Relaxed structures from a DFT study of these cases:
- (diisopropylamino)silane adsorbed on amorphous Si3N4 with 4.3 NH2 and 4.3 NH per nm²
- the reaction N-H* + SiH3(NiPr2) → N-SiH3* + HNiPr2 (SiH3(NiPr2) = (diisopropylamino)silane) on amorphous Si3N4 with 4.3 NH2 and 4.3 NH per nm²
- the reaction N-H* + SiH3(NiPr2) → N-SiH2(NiPr2)* + H2 (SiH3(NiPr2) = (diisopropylamino)silane) on amorphous Si3N4 with 4.3 NH2 and 4.3 NH per nm²

They can include metastable forms and reference structures, such as a clean host or a free molecule. Learned potentials proposed many of the starting structures, and made any amorphous part.

A slab (C6H45N47Si32), relaxed in r2SCAN+rVV10 with the first 39 atoms held:
130
Lattice="10.7284 0 0 0.5929 10.8538 0 0 0 30" pbc="T T F"
H 2.188 4.547 6
H 5.754 2.33 6.18
H 10.494 4.26 6.169
H 3.997 7.335 6.398
H 6.981 8.052 6.418
H 3.483 2.948 6.589
H 6.258 10.457 6.727
H 5.228 4.858 6.786
Si 1.007 4.578 6.898
H 1.956 8.568 7.009
H 10.335 1.802 7.178
N 3.734 6.919 7.282
Si 5.192 1.868 7.478
N 3.711 2.662 7.536
N 8.811 6.255 7.483
H 2.967 10.382 7.474
N 5.474 0.144 7.553
H 8.732 0.884 7.606
H 11.187 8.916 7.608
N 0.959 6.191 7.706
Si 7.428 7.49 7.714
N 8.138 0.096 7.828
Si 4.791 5.75 7.882
Si 2.231 7.385 7.867
N 10.335 8.554 8.019
N 1.193 3.546 8.276
Si 10.277 6.88 8.401
N 3.258 10.443 8.433
Si 10.619 2.415 8.501
N 6.178 6.616 8.522
Si 6.696 0.455 8.708
N 6.376 2.136 8.84
Si 2.89 3.427 8.774
Si 9.291 9.658 8.783
Si 8.696 4.95 8.914
N 7.897 8.588 8.904
N 9.094 3.269 8.985
N 3.942 4.813 9.137
N 2.371 7.853 9.543
Si 2.264 0.795 9.616
N 0.542 1.139 9.56
Si 3.485 9.26 9.628
Si 7.496 3.03 9.838
N 9.799 5.965 9.788
N 7.276 4.742 9.895
N 3.077 2.263 10
N 4.98 8.625 9.995
Si 6.637 8.919 10.037
Si 6.422 6.2 10.216
N 7.103 10.531 10.342
N 9.647 10.527 10.309
Si 3.921 5.092 10.824
N 3.427 10.557 10.805
Si 10.527 0.272 10.894
Si 1.969 7.065 11.103
N 7.025 7.595 11.107
N 5.009 6.283 11.241
N 2.297 5.343 11.276
Si 10.035 5.746 11.45
N 7.787 2.458 11.458
Si 8.43 10.336 11.502
Si 3.656 2.45 11.624
N 4.642 3.79 11.597
Si 4.708 7.944 11.614
N 0.967 9.685 11.601
N 10.524 4.114 11.819
N 0.386 7.05 11.761
N 3.038 7.996 12.139
N 4.742 1.265 12.234
N 10.483 1.358 12.269
Si 9.435 2.774 12.273
Si 4.377 10.705 12.259
Si 1.458 4.263 12.397
Si 10.643 8.577 12.41
N 8.969 8.861 12.352
Si 6.452 1.763 12.534
H 5.08 4.021 12.484
N 8.735 6.035 12.526
Si 7.922 7.518 12.545
N 2.228 2.705 12.59
N 5.254 9.277 12.592
Si 2.147 9.371 12.828
N 7.387 0.379 12.892
Si 1.272 1.403 13.227
H 8.547 5.316 13.216
N 2.941 10.837 13.308
H 5.831 9.145 13.416
H 7.863 10.662 13.717
N 6.189 2.837 13.838
N 9.014 3.203 13.907
N 0.86 8.813 13.868
N 1.535 4.966 13.976
N 7.052 7.697 14.038
H 4.65 5.61 14.116
H 1.02 5.825 14.117
H 6.931 3.396 14.23
H 6.325 7.022 14.247
H 8.611 2.433 14.432
H 9.854 3.482 14.406
H 5.431 2.642 14.473
H 0.977 8.108 14.581
H 1.356 4.316 14.732
N 0.796 1.822 14.84
H 7.647 7.779 14.853
H 3.013 7.16 15.092
H 10.742 1.278 15.183
H 1.559 1.707 15.497
Si 4.746 5.17 15.529
H 4.499 9.049 15.615
H 3.955 3.911 15.692
H 6.155 4.815 15.858
H 2.812 9.497 15.869
C 3.219 7.386 16.146
C 3.619 8.857 16.231
N 4.319 6.492 16.533
H 1.146 7.797 16.676
H 1.597 6.081 16.767
C 1.944 7.101 16.945
H 6.329 8.125 17.317
H 3.844 9.154 17.259
H 6.955 6.471 17.373
C 4.858 6.644 17.891
C 6.289 7.183 17.866
H 2.118 7.22 18.017
H 5.387 4.567 18.254
H 4.235 7.385 18.4
H 3.736 4.988 18.728
C 4.765 5.35 18.697
H 6.664 7.352 18.878
H 5.112 5.504 19.721

A slab (C6H45N47Si32), relaxed in r2SCAN+rVV10 with the first 39 atoms held:
130
Lattice="10.7284 0 0 0.5929 10.8538 0 0 0 30" pbc="T T F"
H 2.188 4.547 6
H 5.754 2.33 6.18
H 10.494 4.26 6.169
H 3.997 7.335 6.398
H 6.981 8.052 6.418
H 3.483 2.948 6.589
H 6.258 10.457 6.727
H 5.228 4.858 6.786
Si 1.007 4.578 6.898
H 1.956 8.568 7.009
H 10.335 1.802 7.178
N 3.734 6.919 7.282
Si 5.192 1.868 7.478
N 3.711 2.662 7.536
N 8.811 6.255 7.483
H 2.967 10.382 7.474
N 5.474 0.144 7.553
H 8.732 0.884 7.606
H 11.187 8.916 7.608
N 0.959 6.191 7.706
Si 7.428 7.49 7.714
N 8.138 0.096 7.828
Si 4.791 5.75 7.882
Si 2.231 7.385 7.867
N 10.335 8.554 8.019
N 1.193 3.546 8.276
Si 10.277 6.88 8.401
N 3.258 10.443 8.433
Si 10.619 2.415 8.501
N 6.178 6.616 8.522
Si 6.696 0.455 8.708
N 6.376 2.136 8.84
Si 2.89 3.427 8.774
Si 9.291 9.658 8.783
Si 8.696 4.95 8.914
N 7.897 8.588 8.904
N 9.094 3.269 8.985
N 3.942 4.813 9.137
N 2.371 7.853 9.543
Si 2.264 0.795 9.617
N 0.543 1.141 9.563
Si 3.486 9.261 9.63
Si 7.495 3.03 9.838
N 9.8 5.964 9.787
N 7.275 4.742 9.893
N 3.078 2.263 10
N 4.979 8.624 9.998
Si 6.637 8.919 10.039
Si 6.424 6.201 10.216
N 7.103 10.531 10.343
N 9.649 10.529 10.31
Si 3.921 5.095 10.821
N 3.427 10.559 10.809
Si 10.528 0.27 10.898
Si 1.968 7.069 11.103
N 7.028 7.594 11.106
N 5.011 6.282 11.245
N 2.298 5.344 11.274
Si 10.034 5.744 11.447
N 7.783 2.458 11.459
Si 8.43 10.337 11.503
Si 3.657 2.448 11.622
N 4.646 3.789 11.593
Si 4.707 7.943 11.618
N 0.968 9.684 11.611
N 10.523 4.109 11.813
N 0.385 7.049 11.761
N 3.036 7.996 12.139
N 4.739 1.265 12.24
N 10.482 1.359 12.271
Si 9.427 2.774 12.273
N 8.972 8.862 12.35
Si 4.374 10.704 12.267
Si 1.455 4.258 12.38
Si 10.644 8.575 12.418
Si 6.447 1.765 12.544
H 5.063 4.055 12.476
N 8.726 6.027 12.515
Si 7.925 7.517 12.543
N 2.23 2.706 12.589
N 5.249 9.275 12.598
Si 2.146 9.367 12.841
N 7.384 0.381 12.892
Si 1.269 1.405 13.228
H 8.583 5.32 13.23
N 2.939 10.837 13.317
H 5.83 9.139 13.419
H 7.868 10.674 13.724
N 6.207 2.79 13.895
N 8.991 3.225 13.895
N 0.861 8.808 13.877
N 1.526 4.981 13.956
H 1.047 5.87 14.035
N 7.096 7.73 14.044
H 6.824 3.555 14.118
H 4.452 5.32 14.192
H 5.287 2.87 14.297
H 8.474 2.518 14.407
H 9.834 3.414 14.429
H 6.422 7.063 14.407
H 0.982 8.125 14.611
H 1.228 4.362 14.701
N 0.782 1.852 14.83
H 7.714 7.99 14.802
H 10.743 1.292 15.183
H 2.978 6.949 15.309
H 1.544 1.784 15.496
Si 3.87 5.784 15.477
H 7.869 5.865 15.779
H 4.238 8.844 15.947
H 5.96 4.421 16.148
H 3.18 4.638 16.141
H 5.993 8.915 16.081
N 5.203 6.313 16.468
C 5.073 8.784 16.65
C 7.582 5.624 16.803
C 6.109 5.226 16.882
H 8.217 4.806 17.148
H 7.792 6.492 17.434
C 5.069 7.451 17.396
H 4.976 9.615 17.352
H 2.919 7.468 17.706
H 5.953 7.435 18.043
H 4.74 4.307 18.301
C 5.781 4.629 18.253
C 3.833 7.367 18.299
H 6.416 3.763 18.447
H 3.788 6.421 18.837
H 3.838 8.178 19.031
H 5.956 5.354 19.052

A slab (C6H45N47Si32), relaxed in r2SCAN+rVV10 with the first 39 atoms held:
130
Lattice="10.7284 0 0 0.5929 10.8538 0 0 0 30" pbc="T T F"
H 2.188 4.547 6
H 5.754 2.33 6.18
H 10.494 4.26 6.169
H 3.997 7.335 6.398
H 6.981 8.052 6.418
H 3.483 2.948 6.589
H 6.258 10.457 6.727
H 5.228 4.858 6.786
Si 1.007 4.578 6.898
H 1.956 8.568 7.009
H 10.335 1.802 7.178
N 3.734 6.919 7.282
Si 5.192 1.868 7.478
N 3.711 2.662 7.536
N 8.811 6.255 7.483
H 2.967 10.382 7.474
N 5.474 0.144 7.553
H 8.732 0.884 7.606
H 11.187 8.916 7.608
N 0.959 6.191 7.706
Si 7.428 7.49 7.714
N 8.138 0.096 7.828
Si 4.791 5.75 7.882
Si 2.231 7.385 7.867
N 10.335 8.554 8.019
N 1.193 3.546 8.276
Si 10.277 6.88 8.401
N 3.258 10.443 8.433
Si 10.619 2.415 8.501
N 6.178 6.616 8.522
Si 6.696 0.455 8.708
N 6.376 2.136 8.84
Si 2.89 3.427 8.774
Si 9.291 9.658 8.783
Si 8.696 4.95 8.914
N 7.897 8.588 8.904
N 9.094 3.269 8.985
N 3.942 4.813 9.137
N 2.371 7.853 9.543
Si 2.26 0.796 9.616
N 0.538 1.134 9.558
Si 3.484 9.262 9.63
Si 7.498 3.029 9.838
N 9.798 5.968 9.782
N 7.274 4.741 9.891
N 3.078 2.261 9.998
N 4.978 8.628 9.997
Si 6.637 8.919 10.037
Si 6.426 6.201 10.215
N 7.104 10.531 10.345
N 9.649 10.51 10.319
Si 3.924 5.091 10.826
N 3.422 10.56 10.812
Si 10.529 0.265 10.901
Si 1.964 7.062 11.105
N 7.033 7.595 11.098
N 5.014 6.282 11.247
N 2.299 5.338 11.287
Si 10.025 5.746 11.437
N 7.795 2.462 11.458
Si 8.427 10.327 11.511
Si 3.653 2.449 11.625
N 4.639 3.789 11.602
Si 4.706 7.944 11.611
N 0.96 9.677 11.621
N 10.511 4.115 11.792
N 11.107 7.044 11.764
N 3.038 7.987 12.141
N 4.742 1.271 12.249
N 10.497 1.359 12.264
Si 9.445 2.762 12.271
Si 4.378 10.708 12.267
Si 1.429 4.236 12.37
Si 10.638 8.567 12.433
N 8.957 8.853 12.392
Si 6.46 1.773 12.542
H 5.112 4.005 12.475
N 8.711 6.015 12.495
N 2.218 2.699 12.58
Si 7.905 7.504 12.551
N 5.262 9.279 12.585
Si 2.148 9.359 12.837
N 7.393 0.386 12.89
H 8.533 5.313 13.202
Si 1.276 1.385 13.263
N 2.945 10.82 13.326
H 5.758 9.11 13.453
H 7.893 10.685 13.727
N 6.231 2.886 13.826
N 9.09 3.19 13.923
N 0.879 8.787 13.88
N 1.305 4.834 14.005
N 6.989 7.589 14.02
H 0.963 5.785 14.077
H 7.058 3.325 14.215
H 6.339 6.827 14.181
H 9.852 3.749 14.299
H 8.97 2.388 14.532
H 5.516 2.68 14.507
H 2.163 4.762 14.539
H 1.011 8.081 14.589
N 0.846 1.633 14.911
H 7.514 7.744 14.879
H 9.918 6.817 14.967
H 0.706 2.588 15.212
H 1.482 1.166 15.542
H 9.669 9.2 15.533
H 7.261 9.938 15.586
H 7.848 0.395 15.809
C 8.025 10.343 16.255
Si 9.556 6.625 16.389
H 8.733 5.397 16.529
C 9.148 9.334 16.489
H 5.918 7.953 16.888
N 8.627 7.999 16.863
H 10.827 6.401 17.145
H 10.578 10.825 17.123
H 7.534 10.638 17.184
H 6.498 6.335 17.304
C 10.164 9.883 17.489
H 10.989 9.183 17.632
C 6.387 7.358 17.673
C 7.748 7.937 18.048
H 7.594 8.966 18.381
H 5.718 7.334 18.537
H 9.698 10.067 18.461
H 8.517 6.12 18.967
C 8.375 7.176 19.215
H 9.345 7.598 19.481
H 7.727 7.218 20.093

A slab (C6H45N47Si32), relaxed in r2SCAN+rVV10 with the first 39 atoms held:
130
Lattice="10.7284 0 0 0.5929 10.8538 0 0 0 30" pbc="T T F"
H 2.188 4.547 6
H 5.754 2.33 6.18
H 10.494 4.26 6.169
H 3.997 7.335 6.398
H 6.981 8.052 6.418
H 3.483 2.948 6.589
H 6.258 10.457 6.727
H 5.228 4.858 6.786
Si 1.007 4.578 6.898
H 1.956 8.568 7.009
H 10.335 1.802 7.178
N 3.734 6.919 7.282
Si 5.192 1.868 7.478
N 3.711 2.662 7.536
N 8.811 6.255 7.483
H 2.967 10.382 7.474
N 5.474 0.144 7.553
H 8.732 0.884 7.606
H 11.187 8.916 7.608
N 0.959 6.191 7.706
Si 7.428 7.49 7.714
N 8.138 0.096 7.828
Si 4.791 5.75 7.882
Si 2.231 7.385 7.867
N 10.335 8.554 8.019
N 1.193 3.546 8.276
Si 10.277 6.88 8.401
N 3.258 10.443 8.433
Si 10.619 2.415 8.501
N 6.178 6.616 8.522
Si 6.696 0.455 8.708
N 6.376 2.136 8.84
Si 2.89 3.427 8.774
Si 9.291 9.658 8.783
Si 8.696 4.95 8.914
N 7.897 8.588 8.904
N 9.094 3.269 8.985
N 3.942 4.813 9.137
N 2.371 7.853 9.543
Si 2.259 0.794 9.616
N 0.536 1.136 9.563
Si 3.484 9.261 9.629
Si 7.496 3.03 9.838
N 9.804 5.959 9.787
N 7.273 4.74 9.891
N 3.076 2.261 9.996
N 4.978 8.626 9.998
Si 6.638 8.916 10.038
Si 6.425 6.2 10.215
N 7.1 10.53 10.343
N 9.642 10.515 10.319
Si 3.917 5.1 10.822
N 3.423 10.559 10.808
Si 10.521 0.267 10.899
Si 1.962 7.069 11.1
N 7.04 7.588 11.093
N 5.013 6.284 11.249
N 2.29 5.347 11.264
N 7.786 2.463 11.46
Si 10.04 5.742 11.45
Si 8.419 10.334 11.513
Si 3.651 2.447 11.621
N 4.629 3.794 11.598
Si 4.699 7.945 11.614
N 0.961 9.683 11.616
N 10.531 4.112 11.833
N 11.108 7.056 11.76
N 3.033 7.994 12.141
N 4.739 1.27 12.238
N 10.476 1.355 12.271
Si 9.432 2.775 12.276
Si 4.377 10.706 12.261
Si 1.47 4.261 12.394
Si 10.634 8.575 12.426
N 8.954 8.86 12.386
Si 6.446 1.777 12.541
H 5.072 4.034 12.478
N 8.73 6.023 12.514
Si 7.91 7.502 12.545
N 2.221 2.691 12.579
N 5.262 9.279 12.584
Si 2.145 9.366 12.838
N 7.379 0.392 12.895
Si 1.266 1.396 13.224
H 8.583 5.322 13.231
N 2.943 10.831 13.317
H 5.764 9.118 13.452
H 7.832 10.676 13.718
N 6.194 2.838 13.859
N 8.999 3.203 13.909
N 0.863 8.809 13.88
N 1.626 4.973 13.954
N 6.994 7.606 14.013
H 1.294 5.92 14.066
H 6.278 6.898 14.139
H 6.88 3.499 14.184
H 8.537 2.453 14.413
H 5.329 2.825 14.373
H 9.846 3.42 14.427
H 0.978 8.133 14.62
H 1.354 4.395 14.737
N 0.777 1.821 14.834
H 7.541 7.654 14.871
H 8.885 9.495 15.121
H 10.719 1.271 15.163
H 9.846 6.836 15.218
H 1.53 1.704 15.501
H 8.177 0.146 16.048
H 9.124 5.455 16.036
C 8.989 9.931 16.115
C 9.828 6.282 16.159
H 10.82 5.855 16.33
H 10.038 9.832 16.4
H 5.543 7.647 16.732
H 7.025 9.541 16.837
H 6.771 5.552 16.889
N 8.104 7.802 17.068
C 8.049 9.278 17.127
C 9.422 7.182 17.32
Si 6.651 6.936 17.416
H 10.147 7.999 17.379
H 7.585 0.058 18.55
C 8.297 9.826 18.533
H 8.813 5.555 18.628
C 9.479 6.424 18.645
H 10.489 6.054 18.832
H 6.29 6.823 18.86
H 9.315 9.601 18.863
H 7.601 9.393 19.254
H 9.184 7.061 19.479

A slab (C6H45N47Si32), relaxed in r2SCAN+rVV10 with the first 39 atoms held:
130
Lattice="10.7284 0 0 0.5929 10.8538 0 0 0 30" pbc="T T F"
H 2.188 4.547 6
H 5.754 2.33 6.18
H 10.494 4.26 6.169
H 3.997 7.335 6.398
H 6.981 8.052 6.418
H 3.483 2.948 6.589
H 6.258 10.457 6.727
H 5.228 4.858 6.786
Si 1.007 4.578 6.898
H 1.956 8.568 7.009
H 10.335 1.802 7.178
N 3.734 6.919 7.282
Si 5.192 1.868 7.478
N 3.711 2.662 7.536
N 8.811 6.255 7.483
H 2.967 10.382 7.474
N 5.474 0.144 7.553
H 8.732 0.884 7.606
H 11.187 8.916 7.608
N 0.959 6.191 7.706
Si 7.428 7.49 7.714
N 8.138 0.096 7.828
Si 4.791 5.75 7.882
Si 2.231 7.385 7.867
N 10.335 8.554 8.019
N 1.193 3.546 8.276
Si 10.277 6.88 8.401
N 3.258 10.443 8.433
Si 10.619 2.415 8.501
N 6.178 6.616 8.522
Si 6.696 0.455 8.708
N 6.376 2.136 8.84
Si 2.89 3.427 8.774
Si 9.291 9.658 8.783
Si 8.696 4.95 8.914
N 7.897 8.588 8.904
N 9.094 3.269 8.985
N 3.942 4.813 9.137
N 2.371 7.853 9.543
Si 2.256 0.797 9.612
N 0.536 1.141 9.564
Si 3.473 9.263 9.64
Si 7.495 3.031 9.846
N 9.789 5.976 9.783
N 7.279 4.75 9.904
N 3.076 2.261 9.995
N 4.975 8.642 9.989
Si 6.623 8.933 10.008
Si 6.407 6.204 10.218
N 7.104 10.534 10.341
N 9.653 10.518 10.304
Si 3.925 5.074 10.827
N 3.396 10.565 10.815
Si 10.528 0.266 10.903
Si 2.005 7.064 11.113
N 6.936 7.644 11.148
N 4.997 6.273 11.225
N 2.311 5.331 11.301
Si 10.043 5.754 11.436
N 7.782 2.459 11.468
Si 8.436 10.292 11.488
Si 3.644 2.439 11.622
N 4.645 3.771 11.604
Si 4.787 7.947 11.629
N 0.957 9.679 11.625
N 0.412 7.036 11.748
N 10.507 4.114 11.778
N 3.083 8.013 12.137
N 4.719 1.247 12.238
N 10.469 1.356 12.275
Si 9.435 2.773 12.269
N 8.974 8.816 12.315
Si 4.327 10.701 12.284
Si 1.422 4.234 12.372
Si 10.647 8.545 12.411
Si 6.434 1.736 12.531
H 5.096 4.004 12.484
N 8.757 6.046 12.527
N 2.206 2.692 12.573
Si 7.894 7.497 12.566
N 5.224 9.285 12.694
Si 2.138 9.343 12.847
H 6.186 9.577 12.841
N 7.262 0.268 12.857
H 8.426 5.266 13.083
Si 1.257 1.387 13.267
N 2.908 10.817 13.337
H 7.625 0.025 13.766
N 6.24 2.802 13.847
N 9.071 3.234 13.908
N 0.869 8.74 13.871
N 1.266 4.819 14.006
N 6.976 7.416 14.001
H 0.834 5.732 14.09
H 7.021 3.344 14.19
H 6.22 8.039 14.237
H 9.831 3.792 14.29
H 5.505 2.643 14.516
H 2.124 4.822 14.544
H 1.018 7.995 14.537
H 8.89 2.471 14.551
H 7.423 7.023 14.816
N 0.833 1.648 14.914
H 0.688 2.608 15.197
H 8.918 9.598 15.221
H 9.188 0.286 15.397
H 1.489 1.205 15.542
H 9.605 6.635 15.515
C 9.263 10.345 15.941
H 11.116 9.411 16.329
H 8.394 10.77 16.453
H 0.954 7.021 16.612
H 7.092 8.391 16.736
Si 10.212 6.977 16.845
C 10.243 9.703 16.922
H 10.547 0.725 17.48
N 9.721 8.466 17.531
H 7.429 6.875 17.592
C 7.286 7.953 17.717
H 9.88 5.855 17.758
C 10.722 10.699 17.973
H 6.398 8.094 18.338
C 8.514 8.594 18.362
H 8.31 9.665 18.451
H 9.312 0.185 18.614
H 0.76 10.251 18.607
H 8.956 6.979 19.739
C 8.753 8.051 19.768
H 9.611 8.545 20.225
H 7.877 8.211 20.402

A slab (C6H45N47Si32), relaxed in r2SCAN+rVV10 with the first 39 atoms held:
130
Lattice="10.7284 0 0 0.5929 10.8538 0 0 0 30" pbc="T T F"
H 2.188 4.547 6
H 5.754 2.33 6.18
H 10.494 4.26 6.169
H 3.997 7.335 6.398
H 6.981 8.052 6.418
H 3.483 2.948 6.589
H 6.258 10.457 6.727
H 5.228 4.858 6.786
Si 1.007 4.578 6.898
H 1.956 8.568 7.009
H 10.335 1.802 7.178
N 3.734 6.919 7.282
Si 5.192 1.868 7.478
N 3.711 2.662 7.536
N 8.811 6.255 7.483
H 2.967 10.382 7.474
N 5.474 0.144 7.553
H 8.732 0.884 7.606
H 11.187 8.916 7.608
N 0.959 6.191 7.706
Si 7.428 7.49 7.714
N 8.138 0.096 7.828
Si 4.791 5.75 7.882
Si 2.231 7.385 7.867
N 10.335 8.554 8.019
N 1.193 3.546 8.276
Si 10.277 6.88 8.401
N 3.258 10.443 8.433
Si 10.619 2.415 8.501
N 6.178 6.616 8.522
Si 6.696 0.455 8.708
N 6.376 2.136 8.84
Si 2.89 3.427 8.774
Si 9.291 9.658 8.783
Si 8.696 4.95 8.914
N 7.897 8.588 8.904
N 9.094 3.269 8.985
N 3.942 4.813 9.137
N 2.371 7.853 9.543
Si 2.262 0.796 9.616
N 0.539 1.136 9.56
Si 3.485 9.261 9.629
Si 7.497 3.03 9.834
N 9.8 5.964 9.786
N 7.274 4.741 9.892
N 3.076 2.262 10.001
N 4.979 8.626 9.998
Si 6.637 8.916 10.038
Si 6.422 6.199 10.216
N 7.1 10.531 10.343
N 9.645 10.517 10.314
Si 3.918 5.095 10.826
N 3.425 10.559 10.808
Si 10.524 0.266 10.895
Si 1.963 7.069 11.101
N 7.036 7.589 11.099
N 5.011 6.284 11.246
N 2.29 5.347 11.267
Si 10.036 5.743 11.446
N 7.79 2.458 11.451
Si 8.424 10.337 11.507
Si 3.648 2.451 11.63
N 4.626 3.794 11.61
Si 4.7 7.944 11.615
N 0.963 9.683 11.613
N 10.525 4.11 11.809
N 11.107 7.056 11.758
N 3.033 7.995 12.14
N 4.739 1.269 12.247
N 10.477 1.353 12.266
Si 9.436 2.775 12.264
Si 4.378 10.706 12.262
Si 1.456 4.266 12.39
Si 10.635 8.576 12.423
N 8.957 8.863 12.376
Si 6.453 1.78 12.532
H 5.062 4.009 12.505
N 8.73 6.024 12.516
Si 7.918 7.507 12.543
N 2.213 2.701 12.585
N 5.258 9.277 12.588
Si 2.144 9.367 12.837
N 7.385 0.389 12.893
Si 1.262 1.399 13.226
H 8.58 5.32 13.23
N 2.942 10.833 13.318
H 5.79 9.122 13.438
H 7.855 10.661 13.709
N 6.223 2.904 13.801
N 9.029 3.211 13.903
N 1.542 5.007 13.945
N 0.859 8.813 13.878
H 1.159 5.938 14.024
N 7.031 7.636 14.034
H 7.019 3.449 14.104
H 6.392 6.88 14.252
H 8.621 2.447 14.43
H 9.882 3.464 14.393
H 5.637 2.625 14.578
H 0.972 8.138 14.62
H 1.286 4.436 14.739
N 0.758 1.815 14.831
H 7.617 7.802 14.842
H 3.41 3.375 14.939
H 5.859 0.277 15.25
H 10.711 1.25 15.159
H 3.585 1.139 15.486
H 1.503 1.735 15.512
H 5.294 9.856 15.661
C 5.792 10.753 16.033
H 4.9 4.815 16.243
Si 3.94 3.679 16.28
C 4.158 0.952 16.402
H 7.431 1.806 16.57
N 4.762 2.243 16.776
H 7.179 3.525 16.887
H 6.405 10.462 16.889
H 3.284 10.371 17.103
H 2.802 4.105 17.156
C 7.15 2.529 17.337
C 3.191 0.42 17.46
H 2.428 1.165 17.701
C 5.749 2.227 17.867
H 7.893 2.495 18.138
H 5.756 1.214 18.283
H 3.717 0.171 18.386
H 5.372 4.213 18.668
C 5.372 3.173 19.005
H 4.379 2.94 19.393
H 6.091 3.096 19.823

A slab (H30N46Si32), relaxed in r2SCAN+rVV10 with the first 39 atoms held:
108
Lattice="10.7284 0 0 0.5929 10.8538 0 0 0 30" pbc="T T F"
H 2.188 4.547 6
H 5.754 2.33 6.18
H 10.494 4.261 6.169
H 3.997 7.335 6.398
H 6.981 8.052 6.417
H 3.483 2.948 6.589
H 6.258 10.457 6.727
H 5.228 4.859 6.786
Si 1.007 4.577 6.898
H 1.956 8.568 7.009
H 10.335 1.802 7.178
N 3.734 6.919 7.282
Si 5.192 1.868 7.478
N 3.711 2.662 7.536
N 8.811 6.255 7.483
H 2.967 10.382 7.474
N 5.474 0.144 7.553
H 8.732 0.884 7.606
H 11.187 8.916 7.608
N 0.959 6.191 7.706
Si 7.428 7.49 7.714
N 8.138 0.096 7.828
Si 4.791 5.75 7.882
Si 2.231 7.385 7.867
N 10.335 8.554 8.019
N 1.193 3.546 8.275
Si 10.277 6.88 8.401
N 3.258 10.443 8.433
Si 10.619 2.415 8.501
N 6.178 6.616 8.522
Si 6.697 0.455 8.707
N 6.376 2.136 8.839
Si 2.889 3.427 8.774
Si 9.291 9.658 8.783
Si 8.696 4.95 8.914
N 7.897 8.588 8.904
N 9.094 3.269 8.985
N 3.942 4.813 9.137
N 2.371 7.853 9.543
Si 2.262 0.795 9.616
N 0.539 1.138 9.559
Si 3.485 9.26 9.629
Si 7.496 3.029 9.839
N 9.803 5.957 9.787
N 7.274 4.74 9.892
N 3.076 2.261 9.998
N 4.979 8.625 10.002
Si 6.639 8.916 10.041
Si 6.425 6.2 10.217
N 7.098 10.531 10.344
N 9.639 10.522 10.316
Si 3.916 5.098 10.823
N 3.427 10.559 10.809
Si 10.524 0.267 10.889
Si 1.962 7.065 11.092
N 7.042 7.59 11.099
N 5.012 6.285 11.249
N 2.289 5.346 11.263
Si 10.039 5.739 11.45
N 7.786 2.457 11.459
Si 8.418 10.348 11.512
Si 3.646 2.449 11.625
N 4.627 3.792 11.6
Si 4.695 7.944 11.617
N 0.972 9.672 11.574
N 11.106 7.061 11.739
N 10.531 4.111 11.836
N 3.027 7.992 12.138
N 4.734 1.269 12.247
N 10.475 1.345 12.27
Si 9.433 2.772 12.277
Si 4.375 10.704 12.267
Si 1.47 4.268 12.406
Si 10.632 8.58 12.386
N 8.958 8.872 12.382
Si 6.443 1.78 12.545
H 5.074 4.024 12.481
N 8.729 6.025 12.512
Si 7.92 7.509 12.547
N 2.217 2.693 12.584
N 5.256 9.274 12.592
Si 2.14 9.366 12.818
N 7.377 0.393 12.903
Si 1.261 1.399 13.228
H 8.605 5.339 13.248
N 2.928 10.824 13.318
H 5.763 9.117 13.457
H 7.831 10.67 13.721
N 6.189 2.872 13.834
N 9.004 3.196 13.909
N 1.622 5.006 13.946
N 0.865 8.762 13.856
N 7.039 7.643 14.039
H 1.385 5.983 14.054
H 6.917 3.471 14.19
H 6.371 6.909 14.242
H 8.572 2.438 14.427
H 5.377 2.789 14.422
H 9.843 3.455 14.42
N 0.776 1.823 14.833
H 1.383 4.466 14.765
H 7.635 7.762 14.849
H 10.703 1.312 15.181
H 1.524 1.725 15.51
Si 11.199 8.744 15.505
H 10.246 7.632 15.798
H 10.513 9.992 15.963
H 1.674 8.571 16.357
